Relaxed structures: R-3c CaCO3(21-34) on R-3 Y6WO12(10-11)

1 cell of CaCO3(21-34) on 2 of Y6WO12(10-11), with [01-1-1] along [1-10-1]; the film is strained by +3.0% and −0.6% in the plane and −0.8% along its normal. The learned potential PET-MAD placed the film on the substrate, for up to three pairs of terminations. DFT then relaxed up to 6 Å on each side of the interface, with the rest of the substrate held and the rest of the film rigid, and the same atoms of each slab alone.

The interface (24 C, 24 Ca, 144 O, 6 W and 36 Y atoms), relaxed in r2SCAN+rVV10:
234
Lattice="6.4185 0 0 -1.9337 12.6905 0 0 0 50.4" pbc="T T F"
O 4.346 0.908 7.209
O 3.379 7.253 7.209
O 0.567 2.704 7.324
O -0.4 9.049 7.324
Y 2.611 1.9 7.594
Y 1.644 8.245 7.594
O 3.005 4.144 8.073
O 2.038 10.489 8.073
Y 0.796 4.567 8.242
Y -0.17 10.912 8.242
O 1.367 0.31 8.52
O 0.4 6.656 8.52
Y 5.761 1.414 8.666
Y 4.794 7.759 8.666
O 5.439 3.817 9.436
O 4.472 10.162 9.436
O 3.285 2.219 9.757
O 2.318 8.564 9.757
W 3.622 4.142 9.862
W 2.655 10.488 9.862
O 3.789 6.002 10.038
O 2.822 12.347 10.038
O 1.663 4.468 10.309
O 0.696 10.813 10.309
Y 2.201 0.444 10.742
Y 1.234 6.79 10.742
O 0.281 1.538 10.834
O -0.686 7.883 10.834
O 4.097 3.985 11.72
O 3.13 10.331 11.72
Y 0.053 3.515 11.772
Y -0.914 9.86 11.772
Y 5.477 0.178 12.25
Y 4.51 6.523 12.25
O 0.095 5.676 12.371
O -0.872 12.021 12.371
O 3.373 0.828 12.516
O 2.406 7.173 12.516
O 5.596 2.142 13.368
O 4.63 8.487 13.368
O 1.489 3.639 13.513
O 0.522 9.984 13.513
Y 3.493 2.792 13.634
Y 2.526 9.137 13.634
Y 1.546 5.776 14.106
Y 0.579 12.121 14.106
O 3.923 5.354 14.218
O 2.956 11.7 14.218
O 2.241 1.416 14.961
O 1.274 7.761 14.961
Y 0.317 2.59 15.17
Y -0.649 8.935 15.17
O -0.076 4.934 15.605
O -1.043 11.28 15.605
O 4.267 3.307 15.865
O 3.3 9.653 15.865
W 4.485 5.22 16.064
W 3.518 11.565 16.064
O 5.669 0.787 16.264
O 4.702 7.132 16.264
O 2.627 5.505 16.524
O 1.66 11.851 16.524
Y 3.2 1.505 16.959
Y 2.234 7.85 16.959
O 1.277 2.679 17.168
O 0.31 9.024 17.168
O 5.047 5.086 17.911
O 4.08 11.431 17.911
Y 1.006 4.664 18.023
Y 0.039 11.01 18.023
Y 0.025 1.303 18.494
Y -0.942 7.648 18.494
O 2.029 0.456 18.616
O 1.062 6.801 18.616
O 4.34 1.953 18.761
O 3.373 8.298 18.761
O 0.145 3.267 19.613
O -0.822 9.612 19.613
O 2.466 4.76 19.757
O 1.494 11.091 19.761
Y 4.466 3.912 19.896
Y 3.497 10.255 19.892
Y 3.481 0.559 20.345
O 5.853 0.121 20.421
Y 2.521 6.908 20.358
O 4.9 6.498 20.464
O 3.241 2.542 21.25
O 2.286 8.881 21.276
Y 1.307 3.676 21.387
Y 0.35 9.991 21.402
O 0.879 6.036 21.843
O -0.1 12.361 21.806
O 4.204 10.801 22.132
O 5.2 4.462 22.153
W 5.401 6.356 22.336
W 4.415 12.682 22.288
O 0.137 1.935 22.464
O -0.834 8.293 22.52
O 4.503 0.293 22.686
O 3.555 6.61 22.734
Y 4.172 2.704 23.312
Y 3.253 9.027 23.343
O 2.167 3.771 23.419
O 1.209 10.11 23.467
Y 1.822 5.821 24.017
Y 0.848 12.202 23.955
O -0.395 6.311 24.132
O -1.392 12.625 24.07
O 2.929 1.517 24.718
Y 0.886 2.292 24.651
O 2.024 7.83 24.736
Y -0.011 8.681 24.771
O 5.32 2.963 25.239
O 4.41 9.361 25.267
O 2.429 12.005 25.797
O 1.449 4.243 25.936
O 3.304 5.445 25.888
O 0.523 10.88 25.937
C 1.76 11.016 26.302
C 2.65 4.461 26.371
O 0.754 1.012 26.611
Ca 4.035 1.549 26.611
Ca 3.066 7.907 26.67
Ca 4.645 11.267 26.953
Ca 5.657 4.676 27.056
O 0.465 8.356 27.06
O 2.355 10.227 27.09
O 3.207 3.685 27.233
O 5.142 6.97 27.17
C 0.129 1.421 27.652
C -0.471 7.791 27.747
O 1.201 5.76 28.046
O 0.195 2.631 28.072
O 5.749 0.572 28.216
O 0.053 11.557 28.547
O 2.811 0.96 28.563
C 1.893 6.167 29.016
O 2.473 7.343 29.005
O -0.597 8.11 28.97
Ca 1.318 9.555 29.142
C 0.744 12.484 29.092
Ca 2.171 3.151 29.273
O 3.653 10.222 29.285
O 5.149 5.002 29.687
O 2.123 5.395 30.032
O 4.3 2.989 30.187
O 1.364 12.224 30.204
Ca 5.273 0.862 30.534
C 4.939 4.061 30.531
Ca 4.363 7.17 30.54
C 3.972 10.384 30.514
O 0.989 2.006 30.913
O 4.413 11.524 30.941
O 0.606 9.46 31.304
O 3.82 9.404 31.353
O 0.015 7.339 31.714
O 5.36 4.171 31.752
C 1.537 2.087 32.075
Ca 1.059 5.263 32.086
C 0.58 8.436 32.096
Ca 0.091 11.608 32.085
O 3.178 6.352 32.418
O 2.104 3.186 32.455
O 4.715 1.121 32.818
O 1.51 1.066 32.867
O 2.19 11.691 33.228
O 1.117 8.524 33.266
C 4.689 0.098 33.61
Ca 4.2 3.27 33.599
C 3.712 6.44 33.589
Ca 3.235 9.615 33.6
O -1.065 10.704 33.932
O 4.279 7.539 33.969
O 0.471 5.474 34.332
O 3.686 5.419 34.381
O -0.119 3.353 34.742
O 5.226 0.186 34.78
Ca 0.925 1.277 35.114
C 0.446 4.45 35.124
Ca -0.043 7.622 35.113
C -0.531 10.792 35.103
O 3.044 2.366 35.445
O 0.036 11.891 35.483
O 2.647 9.826 35.846
O -0.558 9.771 35.895
O 0.983 4.538 36.294
O 2.056 7.705 36.256
C 3.578 2.454 36.617
Ca 3.101 5.63 36.628
C 2.621 8.803 36.638
Ca 2.133 11.975 36.627
O 4.145 3.553 36.996
O 5.219 6.719 36.959
O 3.551 1.433 37.409
O 0.337 1.488 37.36
O 3.158 8.89 37.808
O 4.231 12.058 37.77
C -0.717 6.802 38.142
C 0.307 0.46 38.152
Ca -0.204 3.627 38.188
Ca -1.199 9.988 38.19
O 0.936 10.973 38.401
O -0.174 7.895 38.544
O 2.456 5.68 38.851
O -0.79 5.78 38.916
O 0.842 0.54 39.315
C 1.51 11.089 39.547
Ca 2.97 1.55 39.64
O 1.827 3.644 39.581
Ca 1.929 7.907 39.587
C 2.497 4.76 39.734
O 2.111 12.186 39.843
O 5.051 2.572 40.048
O 1.485 10.102 40.371
O 4.594 10.268 40.478
O 3.964 8.134 40.605
O 3.159 4.895 40.818
C 5.729 2.881 41.101
Ca 5.151 6.233 41.142
C 4.6 9.138 41.109
Ca 4.064 12.453 41.251
O -0.487 4.116 41.408
O 0.905 6.905 41.394
O -0.112 2 41.825
O 2.841 1.47 42.01
Ca 1.66 3.69 42.207
O -1.18 8.98 42.194
C 2.834 0.208 42.339
O -0.199 12.221 42.277
Ca 0.817 10.052 42.532
C 1.421 6.901 42.617
O 1.976 12.278 42.685
O 1.613 5.77 43.176
O 1.69 8.02 43.153

The strained slab of R-3c CaCO3(21-34) alone (24 C, 24 Ca and 72 O atoms), relaxed in r2SCAN+rVV10:
120
Lattice="6.4185 0 0 -1.9337 12.6905 0 0 0 30.72" pbc="T T F"
O 2.462 2.879 6.601
O 2.544 5.13 6.553
C 2.73 4.004 7.127
O 0.255 11.325 7.081
Ca 3.342 0.839 7.189
C 1.337 10.694 7.383
O 2.45 11.36 7.381
Ca 2.506 7.213 7.525
O 5.318 1.954 7.554
O 1.319 9.443 7.734
O 4.28 8.89 7.898
O 4.665 6.769 8.302
O 3.245 4.012 8.352
Ca 4.584 11.127 8.474
C 5.97 1.759 8.627
Ca 5.427 4.639 8.565
C 4.858 8.007 8.618
O 1.003 5.972 8.893
O 5.966 0.615 9.232
O 0.196 2.751 9.158
O 2.676 0.798 9.354
O -0.897 8.323 9.68
O 0.114 11.407 9.904
C 1.668 6.128 9.97
Ca 2.235 2.992 10.146
O 2.343 7.245 10.105
Ca 1.184 9.342 10.089
C 0.716 12.505 10.188
O 3.312 10.36 10.402
O 4.956 5.116 10.789
O 1.724 5.225 10.875
O 4.34 3.006 11.166
O 1.295 12.634 11.33
Ca 5.366 0.912 11.534
Ca 4.362 7.264 11.532
C 4.885 4.097 11.573
C 3.85 10.435 11.569
O 1.006 2.016 11.92
O 4.416 11.527 11.947
O 0.608 9.462 12.31
O 3.822 9.407 12.36
O 0.017 7.342 12.721
O 5.363 4.174 12.759
C 1.54 2.09 13.082
Ca 1.062 5.266 13.092
C 0.582 8.439 13.102
Ca 0.094 11.611 13.091
O 3.181 6.355 13.424
O 2.106 3.189 13.461
O 4.717 1.124 13.824
O 1.513 1.069 13.873
O 2.193 11.694 14.235
O 1.12 8.527 14.273
C 4.691 0.101 14.616
Ca 4.203 3.273 14.605
C 3.715 6.442 14.596
Ca 3.237 9.618 14.606
O -1.062 10.707 14.938
O 4.282 7.541 14.975
O 0.474 5.476 15.338
O 3.688 5.421 15.387
O -0.117 3.356 15.748
O 5.229 0.188 15.786
Ca 0.928 1.28 16.12
C 0.448 4.453 16.13
Ca -0.04 7.625 16.119
C -0.528 10.795 16.109
O 3.047 2.369 16.452
O 0.038 11.894 16.489
O -0.555 9.774 16.901
O 2.649 9.829 16.852
O 0.986 4.541 17.3
O 2.059 7.708 17.262
C 3.581 2.456 17.623
Ca 3.103 5.632 17.634
C 2.624 8.806 17.644
Ca 2.135 11.977 17.633
O 4.147 3.556 18.003
O 5.222 6.721 17.966
O 3.554 1.435 18.415
O 0.34 1.491 18.366
O 3.161 8.893 18.814
O 4.234 12.061 18.776
C -0.715 6.805 19.148
C 0.309 0.462 19.158
Ca -0.201 3.63 19.194
Ca -1.197 9.991 19.196
O 0.939 10.976 19.407
O -0.172 7.898 19.55
O 2.459 5.683 19.857
O -0.787 5.783 19.923
O 0.845 0.543 20.321
Ca 2.973 1.552 20.646
O 1.829 3.647 20.588
Ca 1.931 7.91 20.593
C 1.512 11.092 20.553
C 2.5 4.763 20.74
O 2.114 12.189 20.849
O 5.054 2.575 21.054
O 1.487 10.105 21.377
O 4.596 10.271 21.484
O 3.967 8.136 21.612
O 3.162 4.898 21.824
C 5.732 2.884 22.107
Ca 5.154 6.236 22.148
C 4.603 9.141 22.116
Ca 4.067 12.456 22.258
O -0.484 4.119 22.414
O 0.908 6.907 22.4
O -0.109 2.003 22.832
O 2.843 1.472 23.016
Ca 1.662 3.692 23.213
O -1.178 8.983 23.2
C 2.837 0.21 23.345
O -0.196 12.223 23.283
Ca 0.819 10.055 23.538
C 1.423 6.903 23.623
O 1.979 12.281 23.691
O 1.616 5.773 24.183
O 1.693 8.022 24.159

The interface (24 C, 24 Ca, 144 O, 6 W and 36 Y atoms), relaxed in r2SCAN+rVV10:
234
Lattice="6.4185 0 0 -1.9337 12.6905 0 0 0 50.4" pbc="T T F"
O 5.461 5.698 7.005
O 4.495 12.043 7.005
O 3.87 2.606 7.282
O 2.904 8.952 7.282
Y 4.643 0.213 7.383
Y 3.676 6.558 7.383
O 2.247 1.038 8.416
O 2.632 4.826 8.405
O 1.28 7.383 8.416
O 1.666 11.171 8.405
W 2.546 2.84 8.479
W 1.579 9.185 8.479
O 0.691 3.163 8.616
O -0.276 9.508 8.616
Y 0.167 5.489 8.827
Y -0.8 11.834 8.827
O 5.541 0.441 9.267
O 4.575 6.786 9.267
O 3.304 2.874 10.151
O 2.337 9.22 10.151
Y 5.649 2.377 10.254
Y 4.682 8.722 10.254
O 5.543 4.525 10.705
Y 3.497 5.376 10.654
O 4.576 10.87 10.705
Y 2.53 11.722 10.654
O 1.397 6.01 10.921
O 0.43 12.355 10.921
O 4.669 0.988 11.797
O 3.702 7.333 11.797
O 0.583 2.51 11.95
O -0.384 8.855 11.95
Y 2.553 1.578 12.064
Y 1.586 7.923 12.064
Y 0.579 4.65 12.527
Y -0.388 10.995 12.527
O 2.956 4.229 12.639
O 1.989 10.574 12.639
O 1.274 0.291 13.382
O 0.307 6.636 13.382
Y 5.769 1.464 13.592
Y 4.802 7.81 13.592
O 5.376 3.809 14.026
O 4.409 10.154 14.026
O 3.3 2.182 14.286
O 2.334 8.527 14.286
W 3.518 4.095 14.486
W 2.551 10.44 14.486
O 3.735 6.007 14.685
O 2.769 12.352 14.685
O 1.66 4.38 14.945
O 0.693 10.726 14.945
Y 2.234 0.38 15.38
Y 1.267 6.725 15.38
O 0.31 1.553 15.589
O -0.657 7.899 15.589
O 4.08 3.96 16.333
O 3.113 10.306 16.333
Y 0.039 3.539 16.445
Y -0.928 9.884 16.445
Y 5.477 0.178 16.916
Y 4.51 6.523 16.916
O 0.095 5.676 17.037
O -0.872 12.021 17.037
O 3.373 0.828 17.183
O 2.406 7.173 17.183
O 5.596 2.142 18.034
O 4.63 8.487 18.034
O 1.489 3.639 18.179
O 0.522 9.984 18.179
Y 3.493 2.792 18.3
Y 2.526 9.137 18.3
Y 1.546 5.776 18.772
Y 0.579 12.121 18.772
O 3.923 5.354 18.884
O 2.956 11.7 18.884
O 2.241 1.416 19.627
O 1.274 7.761 19.627
Y 0.293 2.604 19.841
Y -0.653 8.909 19.872
O -0.073 4.934 20.248
O -1.046 11.259 20.234
O 4.283 3.302 20.502
O 3.284 9.663 20.553
W 4.506 5.244 20.726
W 3.524 11.587 20.693
O 5.647 0.79 20.924
O 4.666 7.119 20.928
O 2.651 5.46 21.218
O 1.672 11.854 21.191
Y 3.194 1.547 21.584
Y 2.266 7.834 21.633
O 1.238 2.639 21.838
O 0.287 8.968 21.921
O 4.155 11.481 22.529
O 5.112 5.052 22.579
Y 1.05 4.581 22.733
Y 0.059 10.999 22.679
O 2.022 0.469 23.243
Y -0.007 1.281 23.243
O 1.11 6.716 23.209
O 4.303 2.097 23.405
Y -0.83 7.731 23.537
O 3.384 8.321 23.534
O 0.194 3.196 24.405
O -0.84 9.759 24.39
Y 3.561 10.523 24.42
O 1.48 11.105 24.357
Y 4.598 4.077 24.523
O 2.484 4.63 24.481
Y 3.541 0.6 24.815
Y 2.548 6.782 24.888
O 5.575 0.028 25.069
O 4.639 6.241 25.337
O 0.687 7.908 25.66
Ca 1.339 3.588 26.242
Ca 0.487 10.133 26.163
O 3.75 2.552 26.297
O 2.963 9.825 26.549
O 0.968 5.918 26.58
C 0.443 7.079 26.619
O 0.979 12.509 26.844
C 1.625 0.019 26.996
O -1.053 11.688 27.025
O 1.191 1.216 27.151
O 5.363 3.768 27.192
C 4.528 2.795 27.314
O -0.232 7.479 27.624
C 3.298 9.171 27.621
Ca 4.49 5.959 27.686
O 3.04 7.899 27.684
Ca 3.279 12.215 27.759
O 2.663 4.473 28.203
O 4.458 2.097 28.389
O 3.798 9.815 28.587
O 0.924 9.978 28.563
Ca 2.309 1.383 29.287
C 1.956 4.532 29.265
Ca 1.258 7.788 29.382
O 1.476 11.992 29.38
C 0.897 10.85 29.495
O 0.21 0.28 29.603
O 1.288 3.483 29.639
O 5.059 5.51 29.987
O 1.912 5.604 29.979
O -0.805 7.634 30.386
O 0.304 10.573 30.609
Ca 5.623 3.347 30.698
C 6.098 0.193 30.769
C 5.089 6.531 30.776
Ca 4.599 9.714 30.761
O 2.546 8.614 31.118
O 3.603 11.796 31.14
O 2.925 1.17 31.504
O 6.13 1.225 31.553
O 3.516 3.291 31.914
O 4.589 6.458 31.952
C 2.951 2.194 32.295
Ca 2.472 5.367 32.285
C 1.994 8.543 32.275
Ca 1.506 11.712 32.285
O 0.353 4.278 32.617
O 1.427 7.444 32.654
O -1.183 9.508 33.017
O 2.021 9.563 33.067
O -0.593 11.629 33.428
O 2.414 2.106 33.466
Ca 0.296 1.014 33.799
C -0.181 4.19 33.789
Ca -0.67 7.36 33.799
C -1.158 10.532 33.809
O 2.662 12.616 34.131
O 5.67 3.091 34.168
O 3.06 5.156 34.531
O -0.155 5.211 34.581
O 3.65 7.277 34.942
O 4.723 10.444 34.98
Ca 3.574 3.007 35.312
C 3.085 6.179 35.323
Ca 2.606 9.353 35.313
C 2.128 12.528 35.303
O 0.487 8.264 35.645
O 1.562 11.429 35.682
O 0.884 0.804 36.045
O 4.089 0.859 36.095
O 1.475 2.924 36.456
O 2.548 6.092 36.494
C 0.91 1.827 36.837
Ca 0.43 5 36.827
C -0.047 8.176 36.817
Ca -0.535 11.346 36.826
O 4.73 3.911 37.159
O -0.614 7.077 37.196
O 3.194 9.142 37.559
O -0.02 9.197 37.608
O 0.373 1.74 38.008
O 3.784 11.262 37.97
C 4.248 3.828 38.341
Ca 4.73 0.642 38.389
Ca 3.735 7.003 38.388
C 3.224 10.17 38.351
O 0.661 12.347 38.601
O 3.705 2.735 38.744
O 4.321 4.85 39.116
O 1.075 4.95 39.051
O 2.689 10.09 39.515
C 0.088 12.231 39.746
Ca 1.602 2.723 39.787
O 1.704 6.986 39.781
Ca 0.561 9.08 39.839
C 1.034 5.87 39.934
O -0.514 11.134 40.042
O 4.898 8.057 40.248
O 2.046 0.527 40.57
O 5.356 0.362 40.678
O 5.986 2.496 40.805
O 0.372 5.735 41.017
C 5.349 1.492 41.309
Ca 4.798 4.397 41.342
C 4.22 7.749 41.301
Ca 3.952 10.867 41.451
O 2.626 3.725 41.594
O 4.018 6.514 41.608
O 3.643 8.63 42.025
O 0.69 9.16 42.21
O 4.711 1.65 42.394
Ca 1.871 6.94 42.407
C 0.697 10.422 42.538
O 1.796 11.1 42.477
Ca 2.714 0.577 42.731
C 2.11 3.729 42.817
O -0.379 11.042 42.885
O 1.84 2.61 43.353
O 1.918 4.859 43.376

The interface (24 C, 24 Ca, 144 O, 6 W and 36 Y atoms), relaxed in r2SCAN+rVV10:
234
Lattice="6.4185 0 0 -1.9337 12.6905 0 0 0 50.4" pbc="T T F"
O 3.315 2.957 7.18
O 2.348 9.302 7.18
Y 5.414 2.535 7.305
Y 4.447 8.88 7.305
O 5.459 4.581 7.757
Y 3.364 5.119 7.805
O 4.492 10.927 7.757
Y 2.397 11.464 7.805
O 1.437 6.046 7.891
O 0.47 12.392 7.891
O 4.743 0.945 8.633
O 3.776 7.29 8.633
Y 2.533 1.624 8.886
O 0.517 2.553 8.88
Y 1.567 7.969 8.886
O -0.449 8.898 8.88
Y 0.474 4.734 9.412
Y -0.493 11.079 9.412
O 2.845 4.269 9.7
O 1.878 10.614 9.7
O 1.267 0.323 10.369
O 0.3 6.669 10.369
Y 5.773 1.453 10.573
Y 4.806 7.798 10.573
O 5.351 3.812 10.998
O 4.385 10.157 10.998
O 3.323 2.181 11.24
O 2.356 8.526 11.24
W 3.497 4.072 11.511
W 2.53 10.417 11.511
O 3.741 6.007 11.678
O 2.774 12.352 11.678
O 1.683 4.374 12.033
O 0.716 10.72 12.033
Y 2.234 0.38 12.373
Y 1.267 6.725 12.373
O 0.31 1.553 12.582
O -0.657 7.899 12.582
O 4.08 3.96 13.325
O 3.113 10.306 13.325
Y 0.039 3.539 13.438
Y -0.928 9.884 13.438
Y 5.477 0.178 13.909
Y 4.51 6.523 13.909
O 0.095 5.676 14.03
O -0.872 12.021 14.03
O 3.373 0.828 14.175
O 2.406 7.173 14.175
O 5.596 2.142 15.027
O 4.63 8.487 15.027
O 1.489 3.639 15.172
O 0.522 9.984 15.172
Y 3.493 2.792 15.293
Y 2.526 9.137 15.293
Y 1.546 5.776 15.764
Y 0.579 12.121 15.764
O 3.923 5.354 15.876
O 2.956 11.7 15.876
O 2.241 1.416 16.62
O 1.274 7.761 16.62
Y 0.317 2.59 16.829
Y -0.649 8.935 16.829
O -0.076 4.934 17.264
O -1.043 11.28 17.264
O 4.267 3.307 17.524
O 3.3 9.653 17.524
W 4.485 5.22 17.723
W 3.518 11.565 17.723
O 5.669 0.787 17.923
O 4.702 7.132 17.923
O 2.627 5.505 18.183
O 1.66 11.851 18.183
Y 3.2 1.505 18.617
Y 2.234 7.85 18.617
O 1.277 2.679 18.827
O 0.31 9.024 18.827
O 5.047 5.086 19.57
O 4.08 11.431 19.57
Y 1.006 4.664 19.682
Y 0.039 11.01 19.682
Y 0.012 1.37 20.136
Y -0.946 7.68 20.135
O 1.99 0.462 20.227
O 1.039 6.799 20.237
O 4.311 1.989 20.4
O 3.356 8.314 20.418
O 0.178 3.258 21.344
O -0.783 9.598 21.337
O 1.482 11.14 21.428
Y 4.451 3.919 21.529
O 2.436 4.772 21.472
Y 3.483 10.253 21.492
Y 3.363 0.588 21.946
O 4.802 6.435 21.98
Y 2.413 6.923 22.029
O 5.716 0.243 22.071
O 3.216 2.531 22.918
O 2.224 8.955 22.872
Y 0.343 10.13 23.227
Y 1.319 3.792 23.259
O -0.166 12.455 23.311
O 0.693 6.081 23.351
O 4.299 10.812 23.614
O 5.179 4.389 23.691
W 6.371 0.06 23.778
W 5.286 6.349 23.768
O 0.237 1.887 24.219
O 3.493 6.709 24.164
O -0.781 8.167 24.247
O 4.728 0.203 24.644
Y 4.216 2.64 24.839
Y 3.321 9.055 24.756
O 2.404 3.645 25.314
O 1.434 10.031 25.321
O 5.408 5.767 25.834
O -1.056 12.462 25.76
O 1.011 6.615 26.182
O 4.712 10.358 26.172
C 0.182 5.664 26.363
C -0.973 11.373 26.442
Ca 1.067 2.197 26.51
Ca 0.019 8.657 26.476
O 3.429 8.007 26.739
Ca 2.07 11.751 26.934
O 3.319 1.446 26.971
O 5.118 2.756 26.997
O 0.509 4.644 27.045
Ca 2.875 5.67 27.21
O -0.154 11.27 27.423
C 4.124 2.211 27.643
C 2.821 8.495 27.778
O 5.82 0.14 28.022
O 2.879 9.741 28.083
O 2.127 7.677 28.466
O 4.803 5.985 28.615
O -0.884 8.112 28.572
O 0.664 1.761 28.917
O 3.961 2.51 28.855
C 0.094 0.581 28.987
Ca -0.429 3.965 29.133
C -0.98 6.965 29.151
Ca -1.511 10.317 29.232
O 1.868 4.706 29.323
O 1.446 12.224 29.745
O -1.614 12.554 30.034
O 0.577 10.208 30.21
O -0.401 6.778 30.29
Ca 2.566 1.634 30.547
C 2.191 4.874 30.557
Ca 1.572 8.098 30.629
C 1.226 11.271 30.564
O 3.723 9.185 30.936
O 2.635 6.009 30.974
O 5.247 3.944 31.338
O 2.042 3.889 31.387
O 4.656 1.823 31.748
O 1.649 11.346 31.786
C 5.221 2.921 32.129
Ca 4.732 6.093 32.119
C 4.244 9.262 32.109
Ca 3.767 12.438 32.12
O 1.401 0.836 32.451
O 4.811 10.361 32.488
O 4.217 8.241 32.901
O 1.003 8.296 32.852
O 5.758 3.008 33.3
O 0.413 6.176 33.262
C 1.935 0.924 33.623
Ca 1.457 4.1 33.633
C 0.977 7.273 33.643
Ca 0.489 10.445 33.633
O 2.501 2.023 34.002
O 3.576 5.189 33.965
O -0.026 12.594 34.415
O 3.179 12.649 34.365
O 1.515 7.361 34.814
O 2.588 10.528 34.776
Ca 4.598 2.107 35.147
C 4.11 5.276 35.137
Ca 3.633 8.452 35.147
C 3.153 11.625 35.157
O 4.677 6.375 35.516
O -0.667 9.541 35.479
O 0.869 4.31 35.879
O 4.083 4.255 35.929
O 0.278 2.19 36.29
O 3.69 11.713 36.328
Ca 1.323 0.114 36.661
C 0.843 3.287 36.671
Ca 0.355 6.459 36.66
C -0.133 9.629 36.651
O 3.442 1.203 36.993
O 0.433 10.728 37.03
O -0.16 8.608 37.442
O 3.044 8.663 37.393
O 1.381 3.375 37.842
O 2.454 6.542 37.804
C 3.924 1.287 38.175
Ca 3.442 4.473 38.224
C 3.014 7.635 38.185
Ca 2.503 10.802 38.221
O 5.577 5.458 38.435
O 4.467 2.38 38.578
O 0.678 0.164 38.885
O 3.851 0.265 38.95
O 3.549 7.715 39.349
Ca 0.151 2.392 39.621
C -0.268 5.573 39.58
O 4.534 10.819 39.615
Ca -0.741 8.725 39.673
C -1.214 11.935 39.768
O 0.334 6.671 39.877
O 1.34 9.747 40.082
O -0.293 4.587 40.404
O 2.816 4.752 40.512
O 2.186 2.618 40.639
O -0.552 12.07 40.851
C 2.823 3.623 41.143
C 2.018 10.056 41.135
Ca 3.374 0.717 41.176
Ca 2.286 6.938 41.285
O 5.546 1.389 41.428
O 2.22 11.291 41.442
O 2.595 9.175 41.859
O -0.87 8.645 42.044
O 3.461 3.464 42.228
Ca 4.367 10.864 42.241
O 4.442 6.705 42.311
C -0.877 7.383 42.372
Ca 5.457 4.537 42.565
C 6.062 1.385 42.651
O 0.199 6.762 42.719
O 6.254 0.255 43.21
O -0.087 2.504 43.187
